Relaxed structures from a DFT study of Al substituting for Si at the coincidence interface of Si-terminated CoSi2(111) with Ta-terminated WC-type TaN(0001)

They can include metastable forms and reference structures, such as a clean host or a free molecule. Learned potentials proposed many of the starting structures, and made any amorphous part.

A slab (AlCo35N36Si69Ta48), relaxed in r2SCAN with the first 45 atoms held:
189
Lattice="9.3964 3.255 0 -7.5171 6.51 0 0 0 37.41" pbc="T T F"
N -0.974 2.744 13.722
N -3.788 3.32 13.722
N 6.529 3.841 13.749
N 0.934 4.908 13.749
N -1.882 5.469 13.722
N -4.71 6.039 13.749
N -0.03 0.044 13.817
N 4.682 1.687 13.768
N 1.865 2.205 13.768
N 3.722 4.386 13.768
N 2.799 7.108 13.817
N -0.016 7.635 13.817
Ta -1.312 1.146 15.223
Ta 0.571 3.227 15.17
Ta -2.215 3.844 15.227
Ta -5.002 4.412 15.223
Ta 5.255 4.995 15.17
Ta -0.329 5.974 15.223
Ta -3.073 6.565 15.17
Ta 1.574 0.55 15.258
Ta 6.261 2.263 15.258
Ta 3.423 2.759 15.314
Ta 2.434 5.465 15.258
Ta 1.544 8.184 15.473
Si -0.207 0.553 17.38
Si 5.188 3.728 17.352
Si 1.702 3.803 17.352
Si 3.328 7.006 17.38
Si -0.368 7.228 17.38
Si -4.138 7.257 17.352
Si -2.215 3.844 17.686
Co -0.345 2.753 17.779
Co 7.234 2.831 17.846
Co -5.937 5.933 17.846
Co -2.204 6.009 17.779
Co 1.456 6.023 17.846
Co 5.302 6.026 17.779
Co 3.423 2.759 18.279
Si 1.526 1.652 18.813
Si -0.294 4.922 18.784
Si 7.155 4.897 18.784
Si -4.108 4.968 18.784
Si 3.413 4.956 18.813
Si -2.187 8.18 18.813
Si 1.544 8.184 18.778
Ta 1.543 0.589 6.506
Ta -1.275 1.131 6.505
Ta 6.243 2.217 6.506
Ta 3.423 2.76 6.504
Ta 0.605 3.303 6.502
Ta -2.215 3.845 6.5
Ta -5.035 4.388 6.505
Ta 5.302 4.929 6.502
Ta 2.483 5.473 6.506
Ta -0.335 6.016 6.505
Ta -3.155 6.558 6.502
Ta 1.544 8.185 6.511
N -0.022 0.045 7.984
N 4.677 1.676 7.98
N 1.858 2.216 7.98
N -0.962 2.758 7.977
N -3.782 3.303 7.977
N 6.555 3.844 7.98
N 3.735 4.387 7.98
N 0.918 4.93 7.98
N -1.9 5.473 7.977
N -4.722 6.016 7.98
N 2.795 7.101 7.984
N -0.02 7.643 7.984
Ta 1.543 0.589 9.412
Ta -1.275 1.13 9.409
Ta 6.243 2.216 9.412
Ta 3.423 2.759 9.409
Ta 0.605 3.301 9.405
Ta -2.215 3.844 9.401
Ta -5.036 4.388 9.409
Ta 5.301 4.929 9.405
Ta 2.483 5.473 9.412
Ta -0.334 6.016 9.409
Ta -3.154 6.558 9.405
Ta 1.544 8.184 9.424
N -0.024 0.041 10.88
N 4.678 1.679 10.866
N 1.86 2.214 10.866
N -0.964 2.755 10.858
N -3.784 3.306 10.857
N 6.554 3.842 10.863
N 3.732 4.386 10.866
N 0.92 4.93 10.862
N -1.897 5.473 10.857
N -4.722 6.017 10.863
N 2.793 7.104 10.88
N -0.017 7.643 10.88
Ta 1.541 0.589 12.331
Ta -1.28 1.123 12.32
Ta 6.244 2.214 12.331
Ta 3.423 2.759 12.331
Ta 0.607 3.297 12.304
Ta -2.215 3.844 12.299
Ta -5.039 4.396 12.32
Ta 5.297 4.929 12.304
Ta 2.485 5.475 12.331
Ta -0.325 6.014 12.321
Ta -3.152 6.562 12.304
Ta 1.544 8.184 12.376
Si -0.341 2.752 20.258
Si 7.189 2.765 20.268
Si -5.973 6.009 20.268
Si -2.204 6.017 20.257
Si 1.537 6.02 20.268
Si 5.296 6.026 20.259
Si 3.423 2.763 20.47
Co -4.086 4.936 21.031
Co -0.337 4.923 21.031
Co 7.174 4.936 21.031
Co 1.544 8.186 21.037
Co 1.508 1.657 21.07
Co 3.422 4.973 21.072
Co -2.18 8.167 21.07
Si -0.364 0.58 21.843
Si -2.215 3.845 21.833
Si 1.536 3.85 21.845
Si 5.307 3.852 21.845
Si -4.094 7.095 21.844
Si -0.312 7.084 21.844
Si 3.427 7.131 21.846
Si 1.538 1.678 23.378
Si -4.093 4.935 23.352
Si -0.334 4.931 23.352
Si 3.423 4.941 23.381
Si 7.178 4.934 23.354
Si -2.21 8.188 23.376
Si 1.546 8.19 23.359
Co -0.344 0.593 24.131
Co -2.215 3.847 24.125
Co 1.543 3.85 24.135
Co 5.302 3.848 24.135
Co -4.096 7.104 24.131
Co -0.328 7.099 24.132
Co 3.427 7.113 24.137
Si -0.339 2.763 24.884
Si 3.421 2.763 24.893
Si 7.179 2.759 24.889
Si -5.977 6.024 24.889
Si -2.214 6.016 24.859
Si 1.548 6.019 24.89
Si 5.303 6.019 24.885
Si -0.338 0.592 26.437
Si -2.216 3.843 26.437
Si 5.3 3.844 26.441
Si 1.542 3.852 26.44
Si -4.099 7.108 26.439
Si -0.328 7.103 26.44
Si 3.429 7.107 26.443
Co -2.215 6.018 27.136
Co -0.335 2.76 27.188
Co 3.417 2.766 27.196
Co 7.182 2.762 27.191
Co -5.978 6.022 27.192
Co 1.553 6.021 27.193
Co 5.303 6.011 27.191
Si 1.544 1.677 27.979
Si -4.098 4.931 27.978
Si -0.33 4.929 27.977
Si 3.425 4.93 27.981
Si 7.183 4.929 27.972
Si -2.215 8.19 27.983
Si 1.544 8.188 27.978
Si -0.334 2.761 29.491
Si 3.422 2.764 29.496
Si 7.181 2.765 29.493
Si -5.977 6.02 29.493
Al -2.215 6.019 29.516
Si 1.544 6.02 29.495
Si 5.301 6.018 29.494
Co 1.541 1.675 30.269
Co -4.141 4.907 30.29
Co -0.289 4.903 30.289
Co 3.423 4.933 30.272
Co 7.185 4.933 30.261
Co -2.213 8.24 30.296
Co 1.542 8.191 30.266
Si -0.336 0.592 30.914
Si -2.217 3.833 30.916
Si 1.571 3.832 30.933
Si 5.303 3.877 30.932
Si -4.105 7.11 30.92
Si -0.322 7.105 30.92
Si 3.398 7.087 30.933
